Relaxed structures from a DFT study of interstitial H in amorphous In-Ga-Zn oxide (In:Ga:Zn = 4:2:3)

They can include metastable forms and reference structures, such as a clean host or a free molecule. Learned potentials proposed many of the starting structures, and made any amorphous part.

A periodic cell (Ga16HIn32O96Zn24, charge -1), relaxed in r2SCAN:
169
Lattice="13.0016 0 0 0 13.0016 0 0 0 13.0016" pbc="T T T"
O 7.958 8.667 0.194
In 7.553 10.753 0.232
O 9.631 6.293 0.512
O 1.429 12.545 0.527
O 3.311 2.415 0.579
O 12.291 1.736 0.693
Zn 11.564 5.961 0.671
O 4.752 7.904 0.749
Zn 9.417 4.254 0.772
Ga 2.259 3.85 0.93
O 11.145 11.886 0.871
O 2.916 5.524 1.032
O 5.678 5.074 1.084
Ga 4.226 9.69 1.212
Zn 12.676 12.925 1.348
Zn 1.604 6.951 1.389
O 6.076 0.99 1.504
O 10.626 9.319 1.454
O 5.731 10.722 1.465
O 12.745 7.103 1.6
Ga 4.386 6.341 1.778
In 8.07 1.026 1.913
Ga 12.575 3.082 1.918
O 11.211 4.377 1.863
In 8.913 7.771 1.924
O 8.221 11.748 1.959
O 8.404 3.293 2.177
Zn 5.132 12.49 2.213
O 2.923 10.3 2.31
Zn 2.097 12.019 2.277
O 1.206 3.733 2.426
Zn 10.019 11.097 2.397
Ga 11.957 8.472 2.468
O 2.861 7.509 2.777
In 6.716 4.535 2.869
O 7.629 6.499 2.94
O 3.447 0.149 3.009
O 0.355 12.43 3.227
O 9.569 0.871 3.288
O 10.611 7.508 3.354
O 8.648 9.345 3.389
O 0.121 9.544 3.353
Zn 11.254 5.686 3.518
O 5 6.035 3.491
Zn 2.113 9.163 3.645
Zn 3.871 1.953 3.666
O 12.22 2.49 3.676
In 10.073 2.872 3.685
O 5.466 3.014 3.736
In 7.18 10.765 3.736
O 5.731 12.183 4.053
O 10.733 11.149 4.224
Ga 12.566 11.066 4.239
Zn 0.561 0.997 4.43
O 12.921 5.748 4.393
O 9.903 4.759 4.487
O 2.115 2.286 4.616
In 0.896 3.963 4.607
In 6.512 7.181 4.57
In 3.311 6.662 4.67
O 6.141 9.237 4.693
In 9.715 8.617 5.01
In 3.751 12.225 4.992
O 7.038 4.623 5.07
O 3.087 10.26 5.224
In 9.969 12.931 5.198
O 1.791 8.061 5.362
O 8.063 11.897 5.404
O 4.55 1.175 5.508
Ga 5.974 3.091 5.521
O 2.525 5.004 5.519
Zn 6.424 0.073 5.736
O 10.022 2.079 5.652
Ga 8.667 5.182 5.744
O 12.168 0.386 5.823
O 8.38 7.078 5.826
O 1.901 0.031 5.854
In 0.101 6.997 6.002
O 4.877 7.255 5.971
O 0.018 10.758 6.033
O 11.407 8.132 6.063
In 4.866 9.512 6.333
O 7.015 1.823 6.506
O 12.943 3.307 6.494
In 2.856 1.789 6.584
Ga 11.67 2.036 6.589
Ga 1.868 9.594 6.613
O 5.15 11.675 6.762
O 4.967 3.521 7.021
O 9.384 9.527 6.993
Ga 0.649 12.305 6.99
Zn 3.395 4.631 7.143
Zn 8.486 11.309 7.247
O 9.005 4.33 7.309
O 9.539 12.961 7.38
In 8.868 2.172 7.477
In 11.721 9.642 7.452
O 0.613 5.95 7.692
O 0.563 8.644 7.71
In 8.127 8.018 7.816
O 3.294 8.9 7.758
O 1.936 11.119 7.793
Zn 5.271 7.045 7.897
O 6.199 8.898 7.889
O 2.291 3.156 8.084
O 6.997 6.32 8.248
O 10.849 2.157 8.256
O 0.012 0.198 8.441
O 3.735 0.91 8.362
In 0.438 4.053 8.433
Ga 4.795 12.407 8.419
O 3.808 5.987 8.509
In 5.671 2.325 8.6
In 1.975 7.204 8.639
In 10.939 0.173 9.016
O 11.171 10.917 9.01
O 6.225 0.382 9.098
In 8.171 4.966 9.113
O 7.982 10.975 9.086
O 7.668 2.933 9.331
Ga 2.693 10.275 9.272
O 4.457 10.994 9.591
Zn 2.845 2.034 9.715
In 6.367 9.746 9.82
O 8.314 8.451 9.949
O 1.851 5.311 10.041
O 9.723 5.902 10.033
O 4.377 3.234 10.057
O 12.41 3.595 10.133
Ga 3.666 4.928 10.083
In 9.676 10.025 10.125
O 2.321 8.617 10.165
Zn 7.561 12.543 10.178
Zn 0.717 12.743 10.171
O 9.202 0.55 10.377
O 1.752 11.25 10.588
Zn 10.913 4.585 10.699
O 11.919 0.44 11.031
O 1.589 1.395 10.97
O 5.388 8.447 11.025
In 0.257 8.599 11.089
In 8.369 2.349 11.305
H 11.691 6.827 11.431
O 4.425 5.748 11.524
O 10.781 8.638 11.491
O 6.595 11.281 11.465
In 9.097 7.197 11.601
Zn 4.586 11.487 11.607
In 12.843 2.322 11.707
Zn 1.002 5.571 11.726
O 7.256 6.138 11.738
O 12.013 5.97 11.766
In 3.554 7.885 11.775
O 4.264 0.308 11.99
O 9.877 3.562 12.011
O 9.552 10.981 12.025
O 6.546 3.203 12.065
In 10.285 0.001 12.273
Ga 5.969 4.971 12.276
O 1.616 7.354 12.408
Zn 6.386 7.762 12.509
O 3.489 10.089 12.534
Zn 1.66 10.9 12.5
Zn 2.51 0.842 12.63
O 12.94 9.996 12.595
O 0.816 3.94 12.743
Ga 11.115 10.087 12.847
O 8.633 1.024 12.939
In 5.206 1.889 12.895

A periodic cell (Ga16HIn32O96Zn24, charge -1), relaxed in HSE06:
169
Lattice="13.0016 0 0 0 13.0016 0 0 0 13.0016" pbc="T T T"
In 7.536 10.761 0.246
O 7.935 8.7 0.265
O 9.626 6.323 0.528
O 1.443 12.518 0.516
O 3.307 2.401 0.591
O 12.321 1.759 0.673
Zn 11.56 6.017 0.666
Zn 9.418 4.285 0.787
O 4.733 7.911 0.773
O 11.155 11.915 0.836
Ga 2.254 3.836 0.938
O 5.667 5.066 1.1
O 2.914 5.501 1.054
Ga 4.214 9.702 1.209
Zn 12.696 12.937 1.319
Zn 1.615 6.965 1.362
O 5.707 10.745 1.433
O 6.096 0.997 1.518
O 10.635 9.357 1.478
O 12.752 7.132 1.61
O 11.226 4.407 1.841
Ga 4.369 6.34 1.786
In 8.081 1.044 1.896
Ga 12.564 3.095 1.915
In 8.915 7.789 1.943
O 8.218 11.737 1.969
O 8.398 3.308 2.183
Zn 5.163 12.49 2.238
O 2.913 10.29 2.313
Zn 2.105 12.019 2.274
O 1.2 3.711 2.432
Zn 10.052 11.163 2.363
Ga 11.955 8.489 2.479
O 2.859 7.487 2.786
In 6.699 4.54 2.883
O 3.463 0.13 3.029
O 7.637 6.501 2.951
O 0.361 12.439 3.219
O 9.53 0.893 3.301
O 10.621 7.507 3.357
O 0.109 9.556 3.376
Zn 11.271 5.681 3.515
O 5.018 6.061 3.489
O 8.643 9.305 3.453
Zn 2.109 9.149 3.639
Zn 3.842 1.95 3.682
O 12.184 2.506 3.66
In 10.055 2.876 3.694
O 5.431 3.026 3.74
In 7.235 10.777 3.781
O 5.757 12.168 4.072
Ga 12.561 11.088 4.241
O 10.741 11.224 4.186
Zn 0.535 1.001 4.43
O 12.918 5.738 4.429
O 9.909 4.759 4.48
In 6.517 7.23 4.538
O 2.081 2.275 4.64
In 0.901 3.969 4.62
In 3.329 6.656 4.671
O 6.151 9.266 4.705
O 7.053 4.564 5.048
In 9.716 8.546 5.038
In 3.766 12.222 4.997
O 3.106 10.266 5.227
In 9.976 12.947 5.199
O 1.814 8.052 5.344
O 8.09 11.901 5.423
O 4.535 1.177 5.513
Ga 5.961 3.068 5.517
O 2.563 4.983 5.487
O 10.012 2.078 5.652
Ga 8.654 5.164 5.718
Zn 6.435 0.057 5.75
O 12.166 0.419 5.82
O 8.356 7.05 5.835
O 1.908 0.01 5.868
O 4.902 7.265 5.945
In 0.124 7.013 6.006
O 12.967 10.779 6.041
O 11.412 8.118 6.092
In 4.881 9.521 6.337
O 7.014 1.811 6.503
O 12.919 3.333 6.507
In 2.844 1.759 6.589
Ga 11.659 2.054 6.593
Ga 1.915 9.573 6.609
O 5.156 11.682 6.768
O 4.984 3.52 7.027
O 9.364 9.477 6.989
Ga 0.651 12.283 6.991
Zn 3.39 4.616 7.142
O 8.997 4.309 7.281
Zn 8.538 11.28 7.262
O 9.551 12.956 7.379
In 8.857 2.156 7.465
In 11.75 9.62 7.474
O 0.668 5.948 7.669
O 0.59 8.631 7.654
O 3.326 8.898 7.731
In 8.096 8.013 7.82
O 1.926 11.088 7.792
Zn 5.258 7.035 7.871
O 6.19 8.896 7.902
O 2.274 3.136 8.059
O 10.82 2.145 8.249
O 6.989 6.318 8.272
O 12.983 0.148 8.438
O 3.741 0.907 8.361
In 0.45 4.075 8.434
Ga 4.813 12.418 8.422
O 3.79 5.991 8.498
In 5.669 2.335 8.602
In 1.958 7.215 8.678
In 10.928 0.173 9.013
O 11.111 10.884 8.988
O 6.232 0.403 9.095
In 8.187 4.953 9.062
O 7.979 10.957 9.097
O 7.662 2.946 9.332
Ga 2.719 10.286 9.273
O 4.485 11.003 9.582
Zn 2.85 2.045 9.703
In 6.369 9.735 9.831
O 8.298 8.432 9.934
O 4.372 3.251 10.025
O 1.856 5.287 10.036
O 9.693 5.861 10.049
O 12.403 3.572 10.106
Ga 3.674 4.946 10.076
O 2.413 8.633 10.145
In 9.653 9.999 10.148
Zn 7.558 12.531 10.173
Zn 0.713 12.746 10.168
O 9.186 0.568 10.375
O 1.81 11.296 10.577
Zn 10.908 4.556 10.718
O 11.905 0.462 11.017
O 1.597 1.394 10.962
In 0.2 8.572 10.953
O 5.411 8.488 11.087
In 8.348 2.354 11.309
H 11.744 6.763 11.37
O 4.441 5.753 11.513
O 10.642 8.635 11.544
O 6.605 11.28 11.473
In 9.075 7.17 11.599
Zn 4.588 11.485 11.612
In 12.873 2.333 11.692
Zn 1.026 5.593 11.729
O 12.014 5.923 11.772
O 7.247 6.159 11.826
In 3.565 7.919 11.777
O 4.295 0.314 12.009
O 9.824 3.576 12.016
O 9.544 11.006 12.019
O 6.518 3.195 12.067
In 10.281 0.003 12.247
Ga 5.959 4.972 12.294
O 1.656 7.36 12.399
O 12.89 9.983 12.48
O 3.476 10.097 12.54
Zn 1.618 10.863 12.466
Zn 2.526 0.818 12.614
Zn 6.383 7.776 12.575
O 0.851 3.934 12.719
Ga 11.089 10.064 12.831
O 8.647 1.031 12.934
In 5.2 1.89 12.934

A periodic cell (Ga16HIn32O96Zn24, charge -1), relaxed in r2SCAN:
169
Lattice="13.0016 0 0 0 13.0016 0 0 0 13.0016" pbc="T T T"
In 7.621 10.776 0.228
O 7.958 8.688 0.308
O 1.413 12.441 0.393
O 3.324 2.361 0.618
Zn 11.561 6.065 0.626
O 9.606 6.322 0.591
O 12.317 1.732 0.688
Zn 9.381 4.327 0.822
O 4.73 7.916 0.842
O 11.229 11.826 0.793
Ga 2.317 3.82 0.985
O 2.937 5.492 1.135
Ga 4.221 9.718 1.103
O 5.659 5.103 1.176
O 5.697 10.804 1.282
Zn 12.714 12.919 1.291
Zn 1.632 6.955 1.39
O 10.673 9.315 1.47
O 6.091 1.053 1.593
O 12.767 7.083 1.678
Ga 12.611 3.149 1.85
In 8.097 1.04 1.893
O 11.225 4.413 1.85
Ga 4.363 6.376 1.891
In 8.918 7.787 2.005
O 8.257 11.769 1.962
O 8.377 3.338 2.204
O 2.907 10.29 2.189
Zn 2.138 12.02 2.162
Zn 5.143 12.491 2.174
Zn 10.055 11.077 2.387
O 1.262 3.654 2.481
Ga 11.986 8.473 2.512
O 2.846 7.469 2.85
In 6.717 4.603 2.94
O 3.437 0.166 2.966
O 7.623 6.56 3.045
O 9.644 0.937 3.209
O 0.426 12.473 3.181
O 0.181 9.574 3.322
O 10.625 7.508 3.37
O 8.73 9.44 3.372
Zn 11.328 5.697 3.495
O 12.208 2.565 3.626
In 10.077 2.951 3.622
O 5.025 6.109 3.603
Zn 2.179 9.172 3.579
Zn 3.887 1.956 3.664
O 5.436 3.103 3.787
In 7.237 10.8 3.788
O 5.702 12.123 4.003
Zn 0.494 1.14 4.196
Ga 12.644 11.089 4.195
O 10.833 11.295 4.184
O 12.964 5.761 4.431
O 9.915 4.821 4.466
In 0.965 3.982 4.64
O 2.082 2.188 4.696
In 6.52 7.218 4.717
In 3.323 6.695 4.772
O 6.238 9.283 4.801
In 3.757 12.219 4.947
In 9.724 8.618 5.004
In 9.964 0.013 5.127
O 3.094 10.256 5.068
O 7.035 4.706 5.168
O 8.058 12.075 5.32
O 4.592 1.145 5.432
O 1.797 8.075 5.404
O 2.638 4.934 5.497
O 10.019 2.145 5.598
Ga 5.962 3.171 5.561
Zn 6.401 0.16 5.686
O 12.246 0.566 5.729
Ga 8.717 5.233 5.764
O 11.588 8.408 5.844
O 8.443 7.111 5.881
In 0.094 7.035 6.028
O 0.224 10.888 5.996
O 4.818 7.398 6.104
O 2.174 12.905 6.239
In 4.914 9.626 6.405
Ga 1.76 9.661 6.442
O 7.02 1.91 6.52
Ga 11.643 2.205 6.534
O 12.929 3.442 6.507
In 3.002 1.813 6.637
O 9.281 9.701 6.751
O 5.312 11.752 6.781
Ga 0.485 12.593 6.762
O 4.843 3.429 7.015
Zn 3.336 4.722 7.235
Zn 8.446 11.416 7.184
O 9.564 0.027 7.309
O 9.141 4.355 7.305
In 8.875 2.19 7.467
In 11.579 9.618 7.539
O 3.124 10.062 7.617
O 0.708 5.972 7.664
O 0.579 8.87 7.734
In 8.334 8.139 7.934
Zn 5.395 7.011 8.013
O 6.19 8.878 7.974
O 2.273 3.132 8.119
O 10.871 2.177 8.216
O 7.202 6.407 8.3
O 0.048 0.139 8.404
O 3.87 0.938 8.427
In 0.466 4.089 8.491
Ga 4.943 12.44 8.455
O 4 5.888 8.566
In 5.699 2.39 8.66
O 10.412 8.3 8.73
In 10.96 0.205 8.989
O 8.002 10.953 9.017
O 11.133 11.062 9.01
O 6.359 0.457 9.119
In 8.376 5.023 9.111
In 1.214 7.325 9.198
O 7.722 3.027 9.348
Ga 2.918 10.164 9.426
Zn 2.888 2.047 9.733
O 4.585 11.071 9.687
O 2.856 8.383 9.853
In 6.397 9.726 9.899
O 4.394 3.237 10.132
O 12.381 3.506 10.132
Ga 3.673 4.953 10.106
O 1.827 5.244 10.119
In 9.684 9.979 10.065
Zn 0.735 12.717 10.141
O 9.844 5.929 10.24
In 11.69 7.333 10.202
O 8.154 8.521 10.2
Zn 7.662 12.515 10.15
O 9.259 0.596 10.355
O 1.704 11.129 10.38
O 11.979 0.424 11.017
O 1.651 1.313 10.957
Zn 10.993 4.499 10.99
O 5.413 8.554 11.231
In 8.334 2.331 11.311
O 6.714 11.332 11.467
O 4.4 5.724 11.599
O 10.682 8.611 11.582
In 12.944 2.288 11.708
In 8.961 7.253 11.75
Zn 4.736 11.489 11.707
O 12.066 5.906 11.825
In 3.563 7.823 11.753
Zn 1.001 5.609 11.851
O 7.207 6.15 11.889
O 9.616 10.965 11.99
O 4.329 0.289 12.066
O 6.552 3.216 12.125
O 9.783 3.537 12.104
In 10.318 12.985 12.232
Zn 1.642 10.788 12.32
Ga 5.926 4.968 12.363
O 3.474 10.108 12.426
O 1.68 7.38 12.463
H 0.279 8.836 12.541
Zn 2.556 0.786 12.64
Zn 6.352 7.775 12.678
O 0.01 9.766 12.695
O 0.864 3.879 12.815
Ga 11.137 10.026 12.833
O 8.616 0.947 12.905
In 5.229 1.895 12.947

A periodic cell (Ga16HIn32O96Zn24, charge -1), relaxed in HSE06:
169
Lattice="13.0016 0 0 0 13.0016 0 0 0 13.0016" pbc="T T T"
In 7.603 10.763 0.238
O 7.946 8.693 0.334
O 1.431 12.445 0.385
O 3.329 2.363 0.623
Zn 11.564 6.087 0.615
O 9.607 6.346 0.596
O 12.337 1.752 0.658
Zn 9.39 4.338 0.823
O 11.228 11.847 0.771
O 4.713 7.914 0.855
Ga 2.306 3.812 0.987
Ga 4.202 9.715 1.093
O 5.652 5.096 1.191
O 2.93 5.474 1.187
O 5.668 10.814 1.235
Zn 12.726 12.93 1.255
Zn 1.638 6.953 1.395
O 10.675 9.34 1.484
O 6.11 1.042 1.591
O 12.768 7.113 1.662
O 11.237 4.429 1.828
In 8.104 1.042 1.877
Ga 12.59 3.142 1.851
Ga 4.359 6.373 1.903
In 8.916 7.792 2.015
O 8.249 11.75 1.959
O 8.38 3.35 2.208
O 2.898 10.291 2.181
Zn 2.145 12.031 2.159
Zn 5.17 12.477 2.191
Zn 10.066 11.108 2.376
O 1.244 3.625 2.477
Ga 11.983 8.484 2.513
In 6.712 4.603 2.947
O 2.84 7.472 2.874
O 3.458 0.146 2.984
O 7.619 6.562 3.046
O 9.59 0.948 3.237
O 0.429 12.491 3.163
O 0.169 9.58 3.334
O 10.633 7.507 3.369
O 8.735 9.415 3.409
Zn 11.325 5.686 3.485
O 12.171 2.557 3.606
In 10.056 2.944 3.639
O 5.027 6.126 3.612
Zn 2.177 9.182 3.582
Zn 3.888 1.943 3.676
O 5.433 3.102 3.79
In 7.272 10.793 3.829
O 5.723 12.098 4.014
Zn 0.48 1.157 4.189
Ga 12.652 11.112 4.18
O 10.848 11.347 4.164
O 12.961 5.743 4.426
O 9.918 4.811 4.465
In 0.981 3.987 4.647
O 2.078 2.2 4.71
In 6.523 7.243 4.697
In 3.331 6.714 4.783
O 6.239 9.29 4.813
In 9.73 8.574 5.022
In 3.771 12.206 4.952
In 9.961 0.019 5.132
O 3.105 10.254 5.074
O 7.048 4.674 5.151
O 8.079 12.057 5.338
O 4.59 1.129 5.434
O 1.794 8.077 5.43
O 2.614 4.981 5.523
O 10.038 2.136 5.605
Ga 5.986 3.141 5.553
Zn 6.41 0.138 5.692
O 12.265 0.584 5.734
Ga 8.71 5.226 5.751
O 8.429 7.095 5.876
O 11.58 8.377 5.884
In 0.098 7.021 6.002
O 0.243 10.901 5.966
O 4.835 7.406 6.094
O 2.182 12.898 6.24
In 4.922 9.623 6.418
Ga 1.761 9.673 6.444
O 7.057 1.885 6.478
O 12.926 3.457 6.511
In 3.009 1.788 6.637
Ga 11.653 2.208 6.55
O 9.279 9.665 6.755
O 5.307 11.744 6.788
Ga 0.489 12.59 6.75
O 4.881 3.393 7.015
Zn 3.388 4.687 7.221
Zn 8.486 11.394 7.198
O 9.576 0.023 7.305
O 9.13 4.338 7.288
In 8.879 2.181 7.452
In 11.572 9.586 7.574
O 3.136 10.048 7.615
O 0.613 6.022 7.692
O 0.581 8.939 7.761
Zn 5.426 6.998 7.995
In 8.332 8.143 7.951
O 6.196 8.876 7.986
O 2.272 3.127 8.088
O 10.857 2.163 8.216
O 7.237 6.412 8.319
O 0.023 0.102 8.392
O 3.868 0.932 8.427
In 0.492 4.125 8.48
O 4.056 5.853 8.55
Ga 4.94 12.438 8.456
In 5.693 2.391 8.685
O 10.391 8.298 8.758
In 10.95 0.196 8.986
O 7.998 10.938 9.026
O 11.09 11.052 9.003
O 6.352 0.463 9.109
In 8.4 5.009 9.087
In 1.163 7.379 9.203
O 7.717 3.036 9.349
Ga 2.92 10.162 9.422
Zn 2.88 2.057 9.714
O 4.589 11.069 9.685
O 2.835 8.382 9.852
In 6.393 9.718 9.909
O 4.381 3.244 10.115
O 12.401 3.519 10.111
Ga 3.681 4.967 10.096
O 1.839 5.264 10.078
In 9.668 9.973 10.081
Zn 7.652 12.508 10.14
Zn 0.728 12.719 10.126
O 9.828 5.925 10.242
In 11.672 7.342 10.23
O 8.144 8.523 10.221
O 9.241 0.602 10.357
O 1.713 11.138 10.368
O 1.646 1.314 10.942
O 11.963 0.44 11.005
Zn 10.997 4.498 10.977
O 5.405 8.558 11.241
In 8.33 2.342 11.314
O 6.723 11.32 11.472
O 4.399 5.719 11.6
O 10.655 8.603 11.601
In 12.955 2.3 11.684
In 3.559 7.824 11.74
Zn 4.742 11.487 11.717
Zn 1.009 5.609 11.817
O 12.068 5.9 11.816
In 8.941 7.242 11.753
O 7.195 6.157 11.94
O 9.619 10.967 11.988
O 4.348 0.295 12.074
O 6.529 3.204 12.124
O 9.756 3.566 12.085
In 10.312 12.98 12.209
Zn 1.636 10.791 12.305
Ga 5.918 4.963 12.378
O 3.463 10.1 12.418
O 1.704 7.361 12.466
H 0.257 8.845 12.536
Zn 2.568 0.794 12.615
Zn 6.337 7.781 12.699
O 12.991 9.774 12.663
O 0.905 3.877 12.772
Ga 11.123 10.03 12.836
O 8.651 0.975 12.909
In 5.226 1.89 12.974

A periodic cell (Ga16In32O96Zn24), relaxed in r2SCAN:
168
Lattice="13.0016 0 0 0 13.0016 0 0 0 13.0016" pbc="T T T"
In 5.265 1.842 0.005
In 7.662 10.762 0.231
O 8.001 8.672 0.262
O 12.88 9.71 0.314
Zn 11.687 6.151 0.352
O 1.413 12.373 0.402
O 3.332 2.329 0.544
O 9.737 6.361 0.475
O 12.407 1.746 0.691
Zn 9.476 4.377 0.804
O 11.125 11.984 0.85
Ga 2.355 3.792 0.962
O 4.763 7.885 0.959
O 5.697 5.016 1.149
Ga 4.253 9.703 1.169
O 5.693 10.848 1.172
Zn 12.725 12.887 1.259
O 2.977 5.431 1.366
O 10.515 9.398 1.396
Zn 1.651 6.87 1.497
O 6.108 1.079 1.698
O 11.327 4.478 1.721
O 12.753 7 1.664
In 8.135 1.038 1.89
Ga 12.615 3.147 1.86
Ga 4.478 6.28 1.9
In 9.014 7.8 1.973
O 8.23 11.765 1.998
Ga 12.152 8.692 2.066
O 8.451 3.369 2.168
Zn 2.147 12.057 2.152
Zn 5.148 12.476 2.197
Zn 10.076 11.173 2.35
O 3.127 10.424 2.378
O 1.29 3.585 2.45
In 6.777 4.566 2.924
O 7.629 6.556 2.929
O 3.433 0.172 3.019
O 2.659 7.508 3.072
O 9.663 0.994 3.228
O 10.767 7.672 3.247
O 0.417 12.436 3.212
Zn 11.489 5.878 3.274
O 0.187 9.547 3.343
O 8.606 9.335 3.429
Zn 2.142 9.269 3.534
O 12.218 2.607 3.647
In 10.097 3.036 3.629
O 5.033 6.128 3.636
Zn 3.93 1.919 3.739
O 5.435 3.114 3.834
In 7.255 10.811 3.838
O 5.652 12.077 4.039
Zn 0.464 1.113 4.174
Ga 12.618 11.047 4.204
O 10.801 11.282 4.194
O 10.098 4.954 4.395
O 0.037 5.771 4.414
In 0.985 3.956 4.594
In 6.574 7.332 4.582
O 2.036 2.149 4.748
O 6.118 9.339 4.787
In 3.303 6.685 4.86
In 9.867 8.64 4.925
In 3.709 12.098 4.942
In 9.962 0.053 5.119
O 7.217 4.606 5.063
O 2.874 10.086 5.186
O 8.043 12.108 5.344
O 4.539 1.098 5.501
O 10.051 2.205 5.589
Ga 6.073 3.185 5.564
O 2.564 4.935 5.594
Zn 6.338 0.123 5.724
Ga 8.835 5.28 5.67
O 12.273 0.634 5.772
O 8.477 7.145 5.803
O 11.679 8.367 5.897
In 12.898 6.777 6.144
O 4.88 7.38 6.072
O 0.11 10.835 6.061
O 2.135 12.763 6.237
O 1.864 7.64 6.328
O 7.037 1.862 6.53
Ga 11.669 2.3 6.529
O 12.879 3.645 6.536
In 4.873 9.579 6.466
Ga 1.677 9.585 6.636
In 2.899 1.665 6.658
O 9.335 9.709 6.7
O 5.204 11.705 6.8
Ga 0.431 12.555 6.788
O 5.075 3.573 7.067
O 9.197 4.38 7.229
Zn 3.442 4.535 7.202
Zn 8.508 11.429 7.182
O 9.609 0.056 7.291
In 8.907 2.198 7.44
In 11.616 9.69 7.514
O 3.115 9.971 7.74
In 8.321 8.163 7.834
Zn 5.441 6.943 7.913
O 6.189 8.858 7.989
O 2.24 3.106 8.08
O 0.564 9.041 8.113
O 10.905 2.216 8.212
O 12.92 6.217 8.239
O 7.218 6.404 8.255
O 0.093 0.108 8.45
O 3.856 0.92 8.436
In 0.443 4.106 8.549
O 3.835 6.022 8.451
Ga 4.888 12.381 8.503
In 5.746 2.325 8.616
In 1.885 7.217 8.557
O 10.464 8.273 8.613
In 10.993 0.246 8.998
In 8.379 4.99 9.017
O 8.007 10.927 8.984
O 11.101 11.1 8.98
O 6.335 0.392 9.11
O 7.758 3.003 9.306
Ga 2.827 10.152 9.554
Zn 2.898 2.048 9.735
O 4.529 11.043 9.766
O 1.848 5.311 9.929
In 11.591 7.153 9.88
In 6.404 9.695 9.915
O 4.393 3.287 9.986
Ga 3.696 4.983 10.037
O 2.801 8.36 9.967
In 9.705 9.973 10.023
O 8.193 8.488 10.113
Zn 7.67 12.486 10.138
O 12.409 3.437 10.168
O 9.836 5.857 10.186
Zn 0.719 12.636 10.217
O 9.256 0.597 10.335
O 1.612 11.031 10.583
O 11.988 0.427 11.029
O 1.701 1.256 10.95
Zn 11.01 4.441 10.964
In 8.335 2.33 11.297
O 5.436 8.589 11.328
O 10.793 8.586 11.407
O 12.208 5.994 11.493
O 6.755 11.283 11.45
O 4.419 5.696 11.552
In 0.03 2.257 11.737
Zn 1.138 5.637 11.748
In 8.98 7.27 11.689
In 3.588 7.83 11.825
Zn 4.754 11.378 11.813
O 7.228 6.148 11.921
O 9.671 10.948 11.947
O 4.398 0.202 12.149
O 6.514 3.167 12.052
O 9.799 3.528 12.09
In 10.301 12.998 12.214
Ga 5.955 4.929 12.32
O 3.388 10.015 12.54
Zn 1.441 10.496 12.507
Zn 2.599 0.667 12.622
O 1.814 7.224 12.582
O 0.987 3.935 12.703
Zn 6.376 7.749 12.754
Ga 11.151 9.985 12.753
O 8.557 0.926 12.879
